Relaxed structures: Cmcm BaPd(010) on P21/c ZrO2(110)

6 cells of BaPd(010) on 3 of ZrO2(110), with [100] along [1-11]; the film is strained by −1.5% and −3.0% in the plane and +3.3% along its normal. The learned potential PET-MAD placed the film on the substrate, for up to three pairs of terminations. DFT then relaxed up to 6 Å on each side of the interface, with the rest of the substrate held and the rest of the film rigid, and the same atoms of each slab alone.

The interface (24 Ba, 120 O, 24 Pd and 60 Zr atoms), relaxed in r2SCAN+rVV10:
228
Lattice="4.4875 7.2795 0 -11.467 7.2795 0 0 0 43.2" pbc="T T F"
O -2.538 4.173 7.445
O -8.686 11.453 7.445
O -3.368 11.453 7.445
O -5.057 4.269 7.5
O 0.261 4.269 7.5
O -5.888 11.549 7.5
O -7.554 7.166 7.575
O -2.236 7.166 7.575
O 3.083 7.166 7.575
Zr -3.884 2.585 7.819
Zr 1.434 2.585 7.819
O -10.162 7.774 7.781
O -4.844 7.774 7.781
O 0.474 7.774 7.781
Zr -4.715 9.865 7.819
Zr -9.099 5.926 7.946
Zr -3.781 5.926 7.946
Zr 1.537 5.926 7.946
O -0.243 2.266 8.94
O -6.391 9.546 8.94
O -1.073 9.546 8.94
Zr -1.214 4.085 9.072
Zr -7.363 11.365 9.072
Zr -2.045 11.365 9.072
Zr -6.528 7.501 9.226
Zr -1.21 7.501 9.226
Zr 4.108 7.501 9.226
O -2.883 2.708 9.469
O -5.261 5.817 9.536
O 0.057 5.817 9.536
O -9.032 9.987 9.469
O -3.714 9.987 9.469
O -6.092 13.097 9.536
O -7.942 5.721 9.652
O -2.624 5.721 9.652
O 2.694 5.721 9.652
O -7.729 7.93 10.999
O -2.41 7.93 10.999
O 2.908 7.93 10.999
O -10.381 8.019 11.081
O -5.063 8.019 11.081
O 0.255 8.019 11.081
O -1.221 3.644 11.17
O -7.37 10.924 11.17
O -2.052 10.924 11.17
Zr -9.193 6.253 11.311
Zr -3.875 6.253 11.311
Zr 1.443 6.253 11.311
Zr -2.947 2.401 11.515
Zr -9.096 9.68 11.515
Zr -3.778 9.68 11.515
O -3.881 4.216 11.754
O 1.438 4.216 11.754
O -4.711 11.495 11.754
O -5.623 5.966 12.483
O -0.305 5.966 12.483
O -6.454 13.246 12.483
Zr -0.359 0.512 12.792
Zr -6.508 7.791 12.792
Zr -1.19 7.791 12.792
Zr -5.623 3.964 12.985
Zr -0.304 3.964 12.985
Zr -6.453 11.244 12.985
O -8.283 6.591 13.091
O -2.964 6.591 13.091
O 2.354 6.591 13.091
O 0.927 2.185 13.199
O -5.221 9.465 13.199
O 0.097 9.465 13.199
O -1.732 2.24 13.252
O -7.88 9.519 13.252
O -2.562 9.519 13.252
O -6.909 4.419 14.646
O -1.591 4.419 14.646
O -7.74 11.699 14.646
O -4.25 4.474 14.699
O 1.068 4.474 14.699
O -5.081 11.753 14.699
O -6.507 7.347 14.807
O -1.189 7.347 14.807
O 4.129 7.347 14.807
Zr -3.018 2.695 14.913
Zr -9.167 9.974 14.913
Zr -3.849 9.974 14.913
Zr -8.282 6.147 15.106
Zr -2.963 6.147 15.106
Zr 2.355 6.147 15.106
O -9.166 7.972 15.415
O -3.848 7.972 15.415
O 1.47 7.972 15.415
O 0.525 2.43 16.121
O -5.623 9.709 16.121
O -0.305 9.709 16.121
Zr -5.677 4.255 16.43
Zr -0.359 4.255 16.43
Zr -6.508 11.535 16.43
Zr -10.941 7.707 16.623
Zr -5.623 7.707 16.623
Zr -0.304 7.707 16.623
O -2.134 3.055 16.729
O -8.283 10.335 16.729
O -2.964 10.335 16.729
O -4.391 5.928 16.837
O 0.927 5.928 16.837
O -5.221 13.208 16.837
O -7.05 5.983 16.891
O -1.732 5.983 16.891
O 3.587 5.983 16.891
O -0.76 0.883 18.284
O -9.568 8.217 18.337
O -6.909 8.162 18.284
O -4.25 8.217 18.337
O -1.591 8.162 18.284
O 1.068 8.217 18.337
O -5.676 3.811 18.445
O -0.358 3.811 18.445
O -6.507 11.09 18.445
Zr -8.336 6.438 18.552
Zr -3.018 6.438 18.552
Zr 2.3 6.438 18.552
Zr -2.133 2.611 18.744
Zr -8.282 9.89 18.744
Zr -2.964 9.89 18.744
O -3.017 4.436 19.053
O 2.301 4.436 19.053
O -3.848 11.716 19.053
O -4.784 6.171 19.777
O 0.521 6.176 19.752
O -5.629 13.46 19.76
Zr -11.01 8.006 20.065
Zr -5.676 8 20.085
Zr -0.359 8.012 20.07
Zr -4.773 4.15 20.241
Zr 0.532 4.154 20.204
Zr -5.599 11.432 20.207
O -7.461 6.81 20.39
O -2.146 6.819 20.381
O 3.155 6.823 20.385
O -3.559 2.377 20.486
O -9.715 9.655 20.482
O -7.064 9.737 20.545
O -4.383 9.663 20.48
O -0.919 2.463 20.56
O -1.737 9.75 20.557
O -0.768 4.671 21.814
O -6.94 11.955 21.803
O 1.898 4.624 21.92
O -6.072 4.662 21.89
O -4.251 11.911 21.91
O -3.425 4.598 21.977
O -0.352 7.633 22.093
O -11.046 7.673 22.094
O -5.691 7.693 22.096
Zr -8.332 10.184 22.24
Zr -2.171 2.924 22.326
Zr -2.996 10.223 22.289
Zr -7.389 6.386 22.427
Zr -2.098 6.366 22.394
Zr 3.203 6.378 22.404
O -8.328 8.199 22.81
O -2.95 8.219 22.777
O 2.311 8.204 22.815
Zr 0.441 4.53 23.474
Zr -5.751 11.755 23.462
Zr -4.912 4.532 23.619
O -4.713 9.968 23.639
O -3.968 2.649 23.739
O 1.421 2.678 23.727
Zr -10.046 7.783 23.884
Zr -4.624 7.822 23.934
Zr 0.598 7.789 23.914
O -7.34 10.58 23.935
O -1.198 3.431 24.023
O -8.888 6.045 23.981
O -3.521 6.074 23.982
O 1.786 6.059 24.025
O -0.801 6.179 24.057
O -6.12 6.287 24.091
O -2.119 10.734 24.079
O -6.953 13.453 24.052
Ba -7.132 8.935 25.99
Ba -2.346 5.539 26.23
Ba -3.69 12.096 26.161
Ba 3.264 6.547 26.315
Ba -1.169 9.625 26.4
Ba 0.499 3.117 26.507
Pd -4.176 8.268 26.643
Pd 0.348 7.109 26.897
Pd -9.787 7.697 26.881
Pd -5.453 5.633 26.987
Pd -2.487 2.272 27.268
Pd -7.55 11.273 27.821
Pd -5.24 10.07 28.499
Pd 1.647 5.218 28.716
Pd -7.834 6.612 28.684
Pd -4.087 4.002 28.786
Pd -1.861 7.64 28.819
Pd -0.293 1.443 28.923
Ba -4.837 7.102 29.572
Ba 1.126 8.196 29.737
Ba -2.559 10.776 29.721
Ba -6.288 13.126 29.696
Ba -1.145 4.552 29.758
Ba -8.719 9.411 29.757
Ba -0.252 1.584 32.341
Ba -4.074 4.011 32.341
Ba 1.992 5.224 32.341
Ba -7.897 6.437 32.341
Ba -1.83 7.65 32.341
Ba -5.653 10.077 32.341
Pd -1.036 4.624 33.192
Pd -4.858 7.051 33.192
Pd 1.208 8.264 33.192
Pd -8.68 9.477 33.192
Pd -2.614 10.69 33.192
Pd -6.436 13.117 33.192
Pd 0.871 3.405 34.773
Pd -2.951 5.831 34.773
Pd 3.115 7.044 34.773
Pd -6.774 8.258 34.773
Pd -0.708 9.471 34.773
Pd -4.53 11.897 34.773
Ba -2.16 2.799 35.754
Ba -5.982 5.226 35.754
Ba 0.084 6.439 35.754
Ba -9.805 7.652 35.754
Ba -3.738 8.866 35.754
Ba -7.561 11.292 35.754

The strained slab of Cmcm BaPd(010) alone (24 Ba and 24 Pd atoms), relaxed in r2SCAN+rVV10:
48
Lattice="4.4875 7.2795 0 -11.467 7.2795 0 0 0 23.04" pbc="T T F"
Ba 0.843 3.42 6.776
Ba -2.985 5.839 6.782
Ba 3.095 7.055 6.78
Ba -6.8 8.266 6.781
Ba -0.723 9.474 6.775
Ba -4.553 11.904 6.778
Pd -2.188 2.813 7.755
Pd -6.016 5.228 7.763
Pd 0.05 6.46 7.757
Pd -9.836 7.666 7.756
Pd -3.768 8.875 7.765
Pd -7.598 11.303 7.769
Pd -0.277 1.604 9.347
Pd -4.096 4.026 9.349
Pd 1.964 5.244 9.348
Pd -7.926 6.453 9.348
Pd -5.678 10.093 9.347
Pd -1.856 7.664 9.352
Ba -1.063 4.631 10.189
Ba -4.89 7.053 10.187
Ba 1.18 8.268 10.189
Ba -8.714 9.483 10.189
Ba -2.643 10.694 10.191
Ba -6.466 13.122 10.187
Ba -0.28 1.595 12.852
Ba -4.102 4.022 12.852
Ba 1.964 5.235 12.852
Ba -7.925 6.448 12.852
Ba -1.858 7.661 12.852
Ba -5.681 10.088 12.852
Pd -1.063 4.635 13.703
Pd -4.886 7.062 13.703
Pd 1.18 8.275 13.703
Pd -8.708 9.488 13.703
Pd -2.642 10.701 13.703
Pd -6.464 13.128 13.703
Pd 0.843 3.415 15.284
Pd -2.979 5.842 15.284
Pd 3.087 7.055 15.284
Pd -6.802 8.268 15.284
Pd -0.736 9.482 15.284
Pd -4.558 11.908 15.284
Ba -2.188 2.81 16.265
Ba -6.01 5.237 16.265
Ba 0.056 6.45 16.265
Ba -9.832 7.663 16.265
Ba -3.766 8.877 16.265
Ba -7.589 11.303 16.265
